Relaxed structures: Pm-3n Nb3Au(111) on P-3m1 Ge2Sb2Te5(0001)

1 cell of Nb3Au(111) on 3 of Ge2Sb2Te5(0001), with [10-1] along [1-100]; the film is strained by −0.1% and −0.1% in the plane and +0.3% along its normal. The learned potential PET-MAD placed the film on the substrate, for up to three pairs of terminations. DFT then relaxed up to 6 Å on each side of the interface, with the rest of the substrate held and the rest of the film rigid, and the same atoms of each slab alone.

The strained slab of Pm-3n Nb3Au(111) alone (8 Au and 24 Nb atoms), relaxed in r2SCAN+rVV10:
32
Lattice="0 7.3495 0 -6.3649 -3.6748 0 0 0 24" pbc="T T F"
Nb -0.484 1.902 6.594
Nb -3.375 2.319 6.591
Nb -1.571 4.611 6.594
Au -6.055 2.945 7.008
Nb -5.569 0.121 7.842
Nb -2.375 0.262 7.846
Nb -3.852 4.773 7.839
Au -1.81 2.943 8.843
Nb -6.047 -2.592 9.3
Nb -4.487 2.031 9.296
Nb -1.261 5.718 9.294
Au -3.933 -0.733 10.124
Nb -1.8 1.049 10.896
Nb -3.453 3.877 10.898
Nb -0.18 3.898 10.899
Au -6.054 2.942 11.64
Nb -5.558 -1.675 12.344
Nb -3.938 1.146 12.349
Nb -2.304 5.681 12.344
Au -1.811 2.942 13.145
Nb -1.259 0.195 13.928
Nb -6.076 1.121 13.931
Nb -4.468 3.835 13.931
Au -3.935 -0.736 14.435
Nb -3.406 1.885 15.363
Nb -0.103 2.093 15.364
Nb -1.932 4.853 15.36
Au -6.056 2.943 16.194
Nb -2.352 0.001 16.702
Nb -5.361 0.277 16.702
Nb -4.103 4.884 16.703
Au -1.816 2.953 17.38

The interface (8 Au, 12 Ge, 24 Nb, 12 Sb and 30 Te atoms), relaxed in r2SCAN+rVV10:
86
Lattice="0 7.3495 0 -6.3649 -3.6748 0 0 0 57.6" pbc="T T F"
Te -4.24 -2.448 6.816
Te -6.362 1.227 6.816
Te -2.118 1.227 6.816
Sb -6.359 -3.671 8.522
Sb -4.238 0.004 8.522
Sb -2.116 3.679 8.522
Te -6.363 -1.223 10.538
Te -2.12 -1.223 10.538
Te -4.241 2.452 10.538
Ge -4.243 -2.45 12.198
Ge -2.122 1.225 12.198
Ge 0 4.9 12.198
Te -4.243 0 13.916
Te 0 0 13.916
Te -2.122 3.675 13.916
Ge -2.122 -1.225 15.635
Ge -4.243 2.45 15.635
Ge 0 2.45 15.635
Te -4.243 -2.45 17.295
Te -2.122 1.225 17.295
Te 0 4.9 17.295
Sb -4.243 0 19.324
Sb 0 0 19.324
Sb -2.122 3.675 19.324
Te -2.122 -1.225 21.026
Te -4.243 2.45 21.026
Te 0 2.45 21.026
Te -4.243 -2.45 24.137
Te -2.122 1.225 24.137
Te 0 4.9 24.137
Sb -4.243 0 25.84
Sb 0 0 25.84
Sb -2.122 3.675 25.84
Te -2.122 -1.225 27.869
Te -4.243 2.45 27.869
Te 0 2.45 27.869
Ge -4.243 -2.45 29.528
Ge -2.122 1.225 29.528
Ge 0 4.9 29.528
Te -4.243 0 31.247
Te 0 0 31.247
Te -2.122 3.675 31.247
Ge -2.122 -1.225 32.966
Ge -4.243 2.45 32.966
Ge 0 2.45 32.966
Te -4.253 -2.446 34.648
Te -2.13 1.221 34.654
Te -0.004 4.909 34.654
Sb -4.262 -0.126 36.611
Sb -6.291 3.705 36.575
Sb -2.192 3.718 36.584
Te -6.316 -1.268 38.649
Te -4.245 2.504 38.582
Te -2.149 6.067 38.61
Au -6.331 1.206 40.021
Nb -5.777 -3.275 40.647
Nb -2.746 3.898 40.632
Nb -4.106 -0.722 40.653
Au -2.089 1.195 41.361
Nb -6.311 -0.697 42.072
Nb -4.705 2.156 42.085
Nb -1.615 5.782 42.075
Au -4.211 4.865 42.89
Nb -3.693 0.287 43.55
Nb -0.506 0.246 43.554
Nb -2.067 3.031 43.554
Au -6.332 1.187 44.315
Nb -5.821 -1.556 45.076
Nb -4.209 3.001 45.073
Nb -2.599 5.792 45.074
Au -2.088 1.185 45.836
Nb -4.694 0.25 46.536
Nb -6.341 3.073 46.542
Nb -1.598 3.911 46.538
Au -4.21 4.86 47.333
Nb -2.119 -0.628 48.141
Nb -3.648 2.118 48.139
Nb -0.503 2.066 48.14
Au -6.332 1.18 48.592
Nb -4.333 -0.658 49.614
Nb -5.736 3.838 49.613
Nb -2.57 4.052 49.616
Au -2.091 1.187 50.436
Nb -4.777 1.879 50.845
Nb -0.157 3.167 50.844
Nb -1.349 5.869 50.841

The strained slab of Pm-3n Nb3Au(111) alone (8 Au and 24 Nb atoms), relaxed in r2SCAN+rVV10:
32
Lattice="0 7.3495 0 -6.3649 -3.6748 0 0 0 24" pbc="T T F"
Au -6.338 1.198 6.579
Nb -5.781 -3.16 7.281
Nb -4.02 -0.768 7.285
Nb -2.831 3.857 7.288
Au -2.089 1.201 7.774
Nb -6.26 -0.699 8.602
Nb -4.731 2.213 8.601
Nb -1.649 5.758 8.604
Au -4.213 4.874 9.521
Nb -3.665 0.295 10.042
Nb -0.522 0.286 10.046
Nb -2.086 3.016 10.049
Au -6.334 1.198 10.855
Nb -5.832 -1.549 11.63
Nb -4.206 3.004 11.626
Nb -2.6 5.812 11.632
Au -2.09 1.196 12.373
Nb -4.696 0.26 13.072
Nb -6.343 3.084 13.078
Nb -1.6 3.922 13.074
Au -4.212 4.871 13.87
Nb -2.121 -0.618 14.678
Nb -3.65 2.128 14.676
Nb -0.505 2.076 14.677
Au -6.334 1.191 15.129
Nb -5.738 3.849 16.15
Nb -4.335 -0.647 16.151
Nb -2.572 4.063 16.153
Au -2.093 1.198 16.972
Nb -4.779 1.889 17.381
Nb -0.158 3.178 17.381
Nb -1.351 5.88 17.378
